Relaxed structures from a DFT study of O at the Σ11 (113)[1-10] symmetric tilt grain boundary in bcc Mo

They can include metastable forms and reference structures, such as a clean host or a free molecule. Learned potentials proposed many of the starting structures, and made any amorphous part.

A slab (Mo168O), relaxed in r2SCAN with the first 24 atoms held:
169
Lattice="6.6838 7.3892 0 -6.6838 7.3892 0 0 0 38.97" pbc="T T F"
Mo -5.569 8.437 18.043
Mo -1.113 8.437 18.043
Mo 3.343 8.437 18.043
Mo 1.115 3.625 18.766
Mo -1.113 11.015 18.766
Mo 3.343 11.015 18.766
Mo -3.341 6.361 18.899
Mo 1.115 6.361 18.899
Mo 5.571 6.361 18.899
Mo -1.113 4.411 20.211
Mo 3.343 4.411 20.211
Mo -5.569 7.198 20.186
Mo -1.113 7.197 20.186
Mo 3.343 7.198 20.186
Mo 1.115 11.8 20.211
Mo -1.113 1.77 20.384
Mo -3.341 9.159 20.384
Mo 1.115 9.159 20.384
Mo -3.341 6.44 21.475
Mo 1.115 6.44 21.475
Mo 5.571 6.44 21.475
Mo -3.341 3.725 21.682
Mo 1.115 3.724 21.682
Mo -1.113 11.114 21.682
O -1.11 7.164 5.994
Mo -3.223 7.695 6.499
Mo 1.014 7.698 6.501
Mo 5.58 7.671 6.511
Mo -1.104 2.94 6.931
Mo -3.356 10.274 6.942
Mo 1.148 10.277 6.942
Mo -1.102 5.541 7.256
Mo 3.333 5.611 7.359
Mo 1.144 13 7.359
Mo -5.588 8.312 7.686
Mo 3.381 8.313 7.686
Mo -1.103 8.366 7.747
Mo 1.11 3.621 8.16
Mo -1.103 11.015 8.164
Mo 3.369 11.009 8.16
Mo -3.323 6.343 8.611
Mo 1.117 6.344 8.61
Mo 5.581 6.335 8.6
Mo -3.35 9.069 9.148
Mo 1.145 9.07 9.149
Mo -1.102 1.673 9.152
Mo -1.103 4.342 9.625
Mo 3.348 4.367 9.602
Mo 1.131 11.757 9.603
Mo -5.563 7.037 10.101
Mo -1.104 7.023 10.081
Mo 3.357 7.037 10.101
Mo 1.123 2.314 10.553
Mo -1.103 9.708 10.553
Mo 3.353 9.703 10.553
Mo -3.33 4.989 11.035
Mo 1.122 4.989 11.035
Mo -1.104 12.375 11.037
Mo -3.332 7.671 11.515
Mo 1.121 7.672 11.515
Mo 5.579 7.673 11.514
Mo -1.105 2.976 12.004
Mo -3.336 10.367 12.007
Mo 1.126 10.367 12.008
Mo -1.106 5.657 12.476
Mo 3.35 5.656 12.463
Mo 1.122 13.045 12.463
Mo -5.562 8.351 12.945
Mo -1.106 8.351 12.937
Mo 3.35 8.351 12.944
Mo 1.122 3.643 13.401
Mo -1.107 11.035 13.401
Mo 3.349 11.032 13.401
Mo -3.333 6.338 13.88
Mo 1.12 6.338 13.88
Mo 5.577 6.335 13.88
Mo -1.108 1.646 14.373
Mo -3.335 9.036 14.369
Mo 1.12 9.035 14.369
Mo -1.108 4.317 14.837
Mo 3.347 4.316 14.84
Mo 1.121 11.705 14.84
Mo -5.564 6.993 15.293
Mo -1.108 6.997 15.295
Mo 3.347 6.994 15.293
Mo 1.119 2.32 15.81
Mo -1.109 9.709 15.809
Mo 3.347 9.709 15.81
Mo -3.338 4.939 16.245
Mo 1.118 4.939 16.245
Mo -1.11 12.329 16.246
Mo -3.339 7.695 16.694
Mo 1.118 7.694 16.694
Mo 5.573 7.692 16.693
Mo -1.113 2.977 17.339
Mo -3.339 10.366 17.335
Mo 1.115 10.365 17.334
Mo -1.111 5.624 17.641
Mo 3.344 5.624 17.643
Mo 1.117 13.014 17.642
Mo -5.568 8.527 22.312
Mo -1.112 8.527 22.312
Mo 3.344 8.527 22.312
Mo -1.113 5.727 22.774
Mo 3.342 5.727 22.774
Mo 1.114 13.116 22.774
Mo -1.113 3.087 23.093
Mo -3.341 10.477 23.093
Mo 1.115 10.477 23.093
Mo -3.341 7.812 23.676
Mo 1.115 7.812 23.676
Mo 5.571 7.812 23.676
Mo -3.341 5.069 24.159
Mo 1.115 5.069 24.159
Mo -1.113 12.458 24.159
Mo 1.116 2.427 24.593
Mo -1.112 9.816 24.593
Mo 3.344 9.816 24.593
Mo -5.568 7.113 25.1
Mo -1.112 7.113 25.1
Mo 3.344 7.113 25.1
Mo -1.113 4.42 25.574
Mo 3.343 4.42 25.574
Mo 1.115 11.809 25.574
Mo -1.112 1.758 26.015
Mo -3.34 9.147 26.015
Mo 1.116 9.147 26.015
Mo -3.34 6.45 26.493
Mo 1.116 6.45 26.493
Mo 5.572 6.45 26.493
Mo -3.34 3.766 26.972
Mo 1.116 3.766 26.972
Mo -1.112 11.155 26.972
Mo -5.568 8.459 27.46
Mo -1.112 8.459 27.46
Mo 3.344 8.459 27.46
Mo -1.112 5.78 27.945
Mo 3.344 5.78 27.945
Mo 1.116 13.169 27.945
Mo -1.112 3.105 28.415
Mo -3.34 10.495 28.415
Mo 1.116 10.495 28.415
Mo -3.339 7.828 28.869
Mo 1.117 7.829 28.869
Mo 5.573 7.828 28.869
Mo -3.34 5.156 29.365
Mo 1.116 5.156 29.365
Mo -1.112 12.545 29.365
Mo 1.116 2.474 29.816
Mo -1.112 9.863 29.816
Mo 3.344 9.863 29.816
Mo -5.569 7.132 30.364
Mo -1.113 7.132 30.364
Mo 3.343 7.132 30.364
Mo -1.113 4.404 30.817
Mo 3.343 4.404 30.817
Mo 1.115 11.793 30.817
Mo -1.113 1.719 31.27
Mo -3.341 9.108 31.27
Mo 1.115 9.108 31.27
Mo -3.34 6.388 31.605
Mo 1.115 6.388 31.605
Mo 5.571 6.388 31.605
Mo 1.114 3.687 32.036
Mo -1.113 11.076 32.036
Mo 3.342 11.076 32.036
Mo -5.57 8.513 32.46
Mo -1.114 8.513 32.46
Mo 3.342 8.513 32.46

A slab (Mo168O), relaxed in r2SCAN with the first 24 atoms held:
169
Lattice="6.6838 7.3892 0 -6.6838 7.3892 0 0 0 38.97" pbc="T T F"
Mo -5.569 8.437 18.043
Mo -1.113 8.437 18.043
Mo 3.343 8.437 18.043
Mo 1.115 3.625 18.766
Mo -1.113 11.015 18.766
Mo 3.343 11.015 18.766
Mo -3.341 6.361 18.899
Mo 1.115 6.361 18.899
Mo 5.571 6.361 18.899
Mo -1.113 4.411 20.211
Mo 3.343 4.411 20.211
Mo -5.569 7.198 20.186
Mo -1.113 7.197 20.186
Mo 3.343 7.198 20.186
Mo 1.115 11.8 20.211
Mo -1.113 1.77 20.384
Mo -3.341 9.159 20.384
Mo 1.115 9.159 20.384
Mo -3.341 6.44 21.475
Mo 1.115 6.44 21.475
Mo 5.571 6.44 21.475
Mo -3.341 3.725 21.682
Mo 1.115 3.724 21.682
Mo -1.113 11.114 21.682
Mo -3.343 7.728 6.513
Mo 1.113 7.728 6.513
Mo 5.569 7.728 6.513
Mo -1.115 2.901 6.932
Mo -3.343 10.291 6.932
Mo 1.113 10.29 6.932
Mo -1.115 5.6 7.366
Mo 3.341 5.6 7.366
Mo 1.113 12.99 7.366
Mo -5.57 8.327 7.699
Mo -1.114 8.327 7.699
Mo 3.342 8.327 7.699
Mo 1.115 3.62 8.156
Mo -1.113 11.01 8.156
Mo 3.342 11.01 8.156
Mo -3.342 6.35 8.604
Mo 1.114 6.35 8.604
Mo 5.57 6.35 8.604
Mo -1.112 1.691 9.157
Mo -3.34 9.081 9.157
Mo 1.116 9.081 9.157
Mo -1.112 4.372 9.605
Mo 3.344 4.372 9.605
Mo 1.116 11.761 9.605
Mo -5.569 7.043 10.102
Mo -1.113 7.043 10.102
Mo 3.343 7.043 10.102
Mo 1.115 2.325 10.552
Mo -1.113 9.714 10.552
Mo 3.343 9.714 10.552
Mo -3.341 4.999 11.034
Mo 1.115 4.999 11.035
Mo -1.113 12.388 11.035
Mo -3.342 7.679 11.515
Mo 1.114 7.679 11.515
Mo 5.57 7.679 11.515
Mo -1.113 2.984 12.008
Mo -3.341 10.374 12.008
Mo 1.115 10.374 12.008
Mo -1.114 5.663 12.464
Mo 3.342 5.663 12.464
Mo 1.114 13.053 12.464
Mo -5.569 8.36 12.944
Mo -1.113 8.36 12.944
Mo 3.343 8.36 12.944
Mo 1.115 3.65 13.4
Mo -1.113 11.039 13.4
Mo 3.343 11.039 13.4
Mo -3.341 6.343 13.88
Mo 1.115 6.343 13.88
Mo 5.571 6.343 13.88
Mo -1.113 1.651 14.368
Mo -3.341 9.04 14.368
Mo 1.115 9.04 14.368
Mo -1.113 4.321 14.841
Mo 3.343 4.321 14.841
Mo 1.115 11.711 14.841
Mo -5.569 6.999 15.293
Mo -1.113 6.999 15.293
Mo 3.343 6.999 15.293
Mo 1.115 2.323 15.811
Mo -1.113 9.712 15.811
Mo 3.343 9.712 15.811
Mo -3.342 4.942 16.243
Mo 1.114 4.943 16.243
Mo -1.113 12.332 16.243
Mo -3.341 7.696 16.695
Mo 1.114 7.697 16.695
Mo 5.57 7.697 16.695
Mo -1.114 2.978 17.334
Mo -3.342 10.368 17.334
Mo 1.114 10.368 17.334
Mo -1.113 5.626 17.642
Mo 3.343 5.627 17.642
Mo 1.115 13.016 17.642
Mo -5.568 8.527 22.313
Mo -1.111 8.527 22.312
Mo 3.344 8.525 22.313
Mo -1.113 5.726 22.773
Mo 3.342 5.727 22.771
Mo 1.115 13.116 22.773
Mo -1.113 3.087 23.094
Mo -3.34 10.477 23.095
Mo 1.115 10.477 23.095
Mo -3.34 7.813 23.674
Mo 1.116 7.811 23.677
Mo 5.572 7.81 23.677
Mo -3.34 5.069 24.163
Mo 1.115 5.068 24.16
Mo -1.111 12.457 24.16
Mo 1.117 2.427 24.593
Mo -1.111 9.816 24.592
Mo 3.345 9.816 24.59
Mo -5.566 7.114 25.101
Mo -1.112 7.114 25.101
Mo 3.345 7.109 25.101
Mo -1.112 4.419 25.574
Mo 3.343 4.421 25.574
Mo 1.115 11.808 25.574
Mo -1.111 1.755 26.015
Mo -3.339 9.145 26.021
Mo 1.117 9.145 26.015
Mo -3.339 6.45 26.481
Mo 1.117 6.449 26.495
Mo 5.572 6.449 26.494
Mo -3.339 3.764 26.976
Mo 1.113 3.766 26.974
Mo -1.108 11.155 26.973
Mo -5.566 8.457 27.46
Mo -1.112 8.458 27.46
Mo 3.345 8.459 27.462
Mo -1.113 5.778 27.945
Mo 3.345 5.774 27.943
Mo 1.12 13.166 27.946
Mo -1.112 3.103 28.414
Mo -3.338 10.495 28.414
Mo 1.118 10.492 28.414
Mo -3.338 7.817 28.889
Mo 1.122 7.83 28.87
Mo 5.569 7.829 28.87
Mo -3.338 5.134 29.346
Mo 1.112 5.159 29.367
Mo -1.105 12.548 29.367
Mo 1.098 2.471 29.825
Mo -1.091 9.862 29.825
Mo 3.345 9.854 29.822
Mo -5.559 7.134 30.36
Mo -1.12 7.134 30.36
Mo 3.344 7.127 30.37
Mo -1.126 4.413 30.814
Mo 3.344 4.419 30.809
Mo 1.131 11.802 30.815
Mo -3.338 9.155 31.221
Mo -1.138 1.714 31.284
Mo 1.144 9.104 31.283
Mo 1.098 6.408 31.614
Mo 5.593 6.409 31.614
Mo -3.338 6.34 31.713
Mo -3.339 3.731 32.038
Mo 1.095 3.681 32.028
Mo -1.089 11.073 32.028
Mo -5.461 8.491 32.474
Mo -1.218 8.493 32.472
Mo 3.343 8.466 32.462
O -3.342 7.959 32.977

A slab (Mo167O), relaxed in r2SCAN with the first 24 atoms held:
168
Lattice="6.6838 7.3892 0 -6.6838 7.3892 0 0 0 38.97" pbc="T T F"
Mo -5.569 8.437 18.043
Mo -1.113 8.437 18.043
Mo 3.343 8.437 18.043
Mo 1.115 3.625 18.766
Mo -1.113 11.015 18.766
Mo 3.343 11.015 18.766
Mo -3.341 6.361 18.899
Mo 1.115 6.361 18.899
Mo 5.571 6.361 18.899
Mo -1.113 4.411 20.211
Mo 3.343 4.411 20.211
Mo -5.569 7.198 20.186
Mo -1.113 7.197 20.186
Mo 3.343 7.198 20.186
Mo 1.115 11.8 20.211
Mo -1.113 1.77 20.384
Mo -3.341 9.159 20.384
Mo 1.115 9.159 20.384
Mo -3.341 6.44 21.475
Mo 1.115 6.44 21.475
Mo 5.571 6.44 21.475
Mo -3.341 3.725 21.682
Mo 1.115 3.724 21.682
Mo -1.113 11.114 21.682
Mo -3.341 7.729 6.512
Mo 1.114 7.729 6.513
Mo 5.57 7.729 6.512
Mo -1.114 2.902 6.932
Mo -3.342 10.291 6.932
Mo 1.114 10.291 6.932
Mo -1.113 5.601 7.366
Mo 3.343 5.601 7.366
Mo 1.115 12.99 7.366
Mo -5.568 8.327 7.699
Mo -1.112 8.327 7.699
Mo 3.343 8.327 7.699
Mo 1.116 3.621 8.156
Mo -1.112 11.011 8.156
Mo 3.344 11.011 8.156
Mo -3.34 6.351 8.604
Mo 1.116 6.351 8.604
Mo 5.572 6.351 8.604
Mo -1.111 1.692 9.157
Mo -3.339 9.081 9.157
Mo 1.117 9.081 9.157
Mo -1.111 4.373 9.605
Mo 3.345 4.373 9.605
Mo 1.117 11.762 9.605
Mo -5.567 7.044 10.102
Mo -1.111 7.044 10.102
Mo 3.344 7.044 10.102
Mo 1.117 2.325 10.552
Mo -1.111 9.714 10.552
Mo 3.344 9.714 10.552
Mo -3.34 5 11.034
Mo 1.116 5 11.034
Mo -1.112 12.389 11.034
Mo -3.34 7.68 11.515
Mo 1.115 7.68 11.515
Mo 5.571 7.68 11.515
Mo -1.112 2.985 12.007
Mo -3.34 10.374 12.008
Mo 1.116 10.374 12.008
Mo -1.113 5.664 12.464
Mo 3.343 5.664 12.464
Mo 1.115 13.053 12.464
Mo -5.568 8.36 12.944
Mo -1.112 8.36 12.944
Mo 3.344 8.36 12.944
Mo 1.115 3.65 13.4
Mo -1.112 11.039 13.4
Mo 3.344 11.039 13.4
Mo -3.34 6.344 13.88
Mo 1.116 6.343 13.88
Mo 5.572 6.343 13.88
Mo -1.112 1.651 14.369
Mo -3.34 9.041 14.368
Mo 1.116 9.041 14.369
Mo -1.113 4.322 14.841
Mo 3.343 4.322 14.841
Mo 1.115 11.711 14.841
Mo -5.568 6.999 15.293
Mo -1.113 6.999 15.293
Mo 3.343 6.999 15.293
Mo 1.116 2.323 15.811
Mo -1.112 9.713 15.811
Mo 3.343 9.713 15.811
Mo -3.341 4.943 16.244
Mo 1.115 4.943 16.243
Mo -1.113 12.332 16.244
Mo -3.341 7.697 16.695
Mo 1.115 7.697 16.695
Mo 5.571 7.697 16.694
Mo -1.114 2.978 17.334
Mo -3.342 10.368 17.334
Mo 1.114 10.368 17.334
Mo -1.113 5.626 17.643
Mo 3.343 5.626 17.642
Mo 1.115 13.016 17.642
Mo -5.569 8.526 22.316
Mo -1.112 8.531 22.307
Mo 3.346 8.529 22.312
Mo -1.112 5.726 22.773
Mo 3.342 5.728 22.772
Mo 1.116 13.12 22.768
Mo -1.112 3.089 23.095
Mo -3.344 10.476 23.093
Mo 1.117 10.479 23.098
Mo -3.341 7.813 23.673
Mo 1.116 7.814 23.673
Mo 5.571 7.81 23.682
Mo -3.337 5.07 24.163
Mo 1.115 5.068 24.162
Mo -1.114 12.458 24.153
Mo 1.116 2.429 24.595
Mo -1.113 9.816 24.592
Mo 3.346 9.816 24.594
Mo -5.57 7.108 25.106
Mo -1.11 7.117 25.092
Mo 3.347 7.113 25.099
Mo -1.112 4.419 25.584
Mo 3.345 4.426 25.572
Mo 1.115 11.811 25.56
Mo -1.116 1.761 26.014
Mo -3.338 9.147 26.011
Mo 1.119 9.144 26.012
Mo -3.342 6.453 26.489
Mo 1.12 6.455 26.489
Mo 5.574 6.453 26.504
Mo -3.348 3.765 26.976
Mo 1.114 3.761 26.981
Mo -1.104 11.159 26.97
Mo -5.57 8.464 27.454
Mo -1.113 8.459 27.456
Mo 3.353 8.457 27.465
Mo -1.111 5.784 27.936
Mo 3.344 5.783 27.943
Mo 1.118 13.184 27.97
Mo -1.116 3.086 28.442
Mo -3.343 10.504 28.393
Mo 1.118 10.501 28.4
Mo -3.337 7.839 28.866
Mo 1.119 7.827 28.869
Mo 5.569 7.832 28.883
Mo -3.343 5.17 29.356
Mo 1.13 5.152 29.355
Mo -1.129 12.54 29.37
Mo 1.117 2.437 29.831
Mo -1.122 9.858 29.815
Mo 3.347 9.859 29.823
Mo -5.588 7.123 30.33
Mo -1.097 7.131 30.355
Mo 3.343 7.144 30.366
Mo -1.133 4.441 30.757
Mo 3.361 4.416 30.81
Mo 1.12 11.789 30.818
Mo -3.303 9.111 31.181
Mo 1.109 9.124 31.267
Mo -1.082 1.693 31.505
Mo 1.124 6.339 31.601
Mo -3.357 6.434 31.567
Mo 5.571 6.393 31.578
Mo 1.008 3.651 32.028
Mo -1.104 11.062 32.047
Mo 3.316 11.104 32.005
Mo -1.117 8.536 32.447
Mo 3.278 8.538 32.478
O 0.003 2.329 32.976

A slab (Mo168O), relaxed in r2SCAN with the first 24 atoms held:
169
Lattice="6.6838 7.3892 0 -6.6838 7.3892 0 0 0 38.97" pbc="T T F"
Mo -5.569 8.437 18.043
Mo -1.113 8.437 18.043
Mo 3.343 8.437 18.043
Mo 1.115 3.625 18.766
Mo -1.113 11.015 18.766
Mo 3.343 11.015 18.766
Mo -3.341 6.361 18.899
Mo 1.115 6.361 18.899
Mo 5.571 6.361 18.899
Mo -1.113 4.411 20.211
Mo 3.343 4.411 20.211
Mo -5.569 7.198 20.186
Mo -1.113 7.197 20.186
Mo 3.343 7.198 20.186
Mo 1.115 11.8 20.211
Mo -1.113 1.77 20.384
Mo -3.341 9.159 20.384
Mo 1.115 9.159 20.384
Mo -3.341 6.44 21.475
Mo 1.115 6.44 21.475
Mo 5.571 6.44 21.475
Mo -3.341 3.725 21.682
Mo 1.115 3.724 21.682
Mo -1.113 11.114 21.682
O -4.318 8.862 5.884
Mo -3.281 7.267 6.493
Mo 1.098 7.71 6.523
Mo 5.552 7.718 6.504
Mo -1.115 2.984 6.931
Mo -3.459 10.312 6.934
Mo 1.101 10.306 6.937
Mo -1.062 5.685 7.318
Mo 3.338 5.591 7.355
Mo 1.128 12.991 7.359
Mo -5.587 8.312 7.567
Mo -1.127 8.296 7.703
Mo 3.353 8.347 7.704
Mo -1.13 11.02 8.142
Mo 3.362 11.027 8.139
Mo 1.089 3.678 8.196
Mo 1.14 6.37 8.627
Mo 5.574 6.356 8.596
Mo -3.367 6.321 8.716
Mo -1.106 1.709 9.133
Mo -3.355 9.065 9.129
Mo 1.113 9.094 9.15
Mo -1.12 4.38 9.627
Mo 3.352 4.374 9.61
Mo 1.1 11.752 9.608
Mo -1.108 7.048 10.101
Mo 3.349 7.049 10.094
Mo -5.591 7.057 10.097
Mo 1.117 2.318 10.535
Mo -1.122 9.719 10.542
Mo 3.34 9.716 10.552
Mo 1.119 5.004 11.041
Mo -1.115 12.391 11.03
Mo -3.342 4.988 11.052
Mo -3.347 7.688 11.528
Mo 1.111 7.686 11.518
Mo 5.569 7.687 11.505
Mo -1.111 2.985 12.003
Mo -3.344 10.373 11.994
Mo 1.109 10.374 12.008
Mo -1.114 5.67 12.476
Mo 3.34 5.67 12.466
Mo 1.112 13.056 12.46
Mo -5.572 8.364 12.943
Mo -1.116 8.362 12.943
Mo 3.344 8.36 12.941
Mo 1.114 3.651 13.395
Mo -1.117 11.042 13.396
Mo 3.341 11.042 13.402
Mo -3.344 6.344 13.884
Mo 1.115 6.347 13.883
Mo 5.571 6.343 13.878
Mo -1.114 1.654 14.368
Mo -3.343 9.046 14.371
Mo 1.114 9.044 14.371
Mo -1.112 4.323 14.839
Mo 3.342 4.323 14.838
Mo 1.112 11.712 14.842
Mo -5.572 6.998 15.292
Mo -1.115 7.001 15.296
Mo 3.342 7 15.294
Mo 1.115 2.325 15.81
Mo -1.114 9.713 15.81
Mo 3.343 9.713 15.809
Mo -3.342 4.943 16.246
Mo 1.114 4.943 16.244
Mo -1.115 12.332 16.243
Mo -3.342 7.698 16.695
Mo 1.114 7.698 16.695
Mo 5.571 7.697 16.693
Mo -1.114 2.978 17.337
Mo -3.342 10.368 17.337
Mo 1.113 10.368 17.334
Mo -1.113 5.627 17.642
Mo 3.343 5.627 17.641
Mo 1.114 13.016 17.644
Mo -5.568 8.526 22.312
Mo -1.112 8.527 22.312
Mo 3.344 8.527 22.312
Mo -1.113 5.727 22.774
Mo 3.342 5.727 22.774
Mo 1.114 13.116 22.774
Mo -1.113 3.087 23.093
Mo -3.341 10.476 23.094
Mo 1.115 10.477 23.093
Mo -3.341 7.812 23.676
Mo 1.115 7.812 23.676
Mo 5.571 7.811 23.676
Mo -3.341 5.069 24.159
Mo 1.115 5.069 24.159
Mo -1.113 12.458 24.159
Mo 1.116 2.426 24.593
Mo -1.112 9.816 24.593
Mo 3.344 9.816 24.593
Mo -5.568 7.112 25.101
Mo -1.112 7.113 25.1
Mo 3.343 7.112 25.101
Mo -1.114 4.42 25.574
Mo 3.342 4.42 25.574
Mo 1.114 11.809 25.574
Mo -1.112 1.757 26.015
Mo -3.34 9.147 26.015
Mo 1.116 9.147 26.015
Mo -3.34 6.449 26.493
Mo 1.115 6.449 26.493
Mo 5.571 6.449 26.493
Mo -3.34 3.765 26.972
Mo 1.115 3.765 26.973
Mo -1.112 11.155 26.973
Mo -5.568 8.458 27.46
Mo -1.112 8.458 27.46
Mo 3.343 8.458 27.46
Mo -1.112 5.779 27.945
Mo 3.344 5.779 27.945
Mo 1.116 13.168 27.945
Mo -1.112 3.105 28.415
Mo -3.34 10.494 28.415
Mo 1.116 10.494 28.415
Mo -3.34 7.828 28.869
Mo 1.116 7.828 28.869
Mo 5.572 7.828 28.869
Mo -3.34 5.155 29.365
Mo 1.116 5.155 29.365
Mo -1.112 12.544 29.365
Mo 1.116 2.473 29.816
Mo -1.112 9.862 29.816
Mo 3.344 9.862 29.816
Mo -5.569 7.131 30.364
Mo -1.113 7.131 30.364
Mo 3.343 7.131 30.364
Mo -1.113 4.403 30.817
Mo 3.342 4.403 30.817
Mo 1.114 11.793 30.817
Mo -1.113 1.718 31.27
Mo -3.341 9.107 31.27
Mo 1.115 9.107 31.27
Mo -3.341 6.387 31.606
Mo 1.115 6.387 31.606
Mo 5.571 6.387 31.606
Mo 1.114 3.686 32.036
Mo -1.114 11.075 32.036
Mo 3.342 11.075 32.036
Mo -5.57 8.512 32.46
Mo -1.114 8.512 32.46
Mo 3.342 8.512 32.46
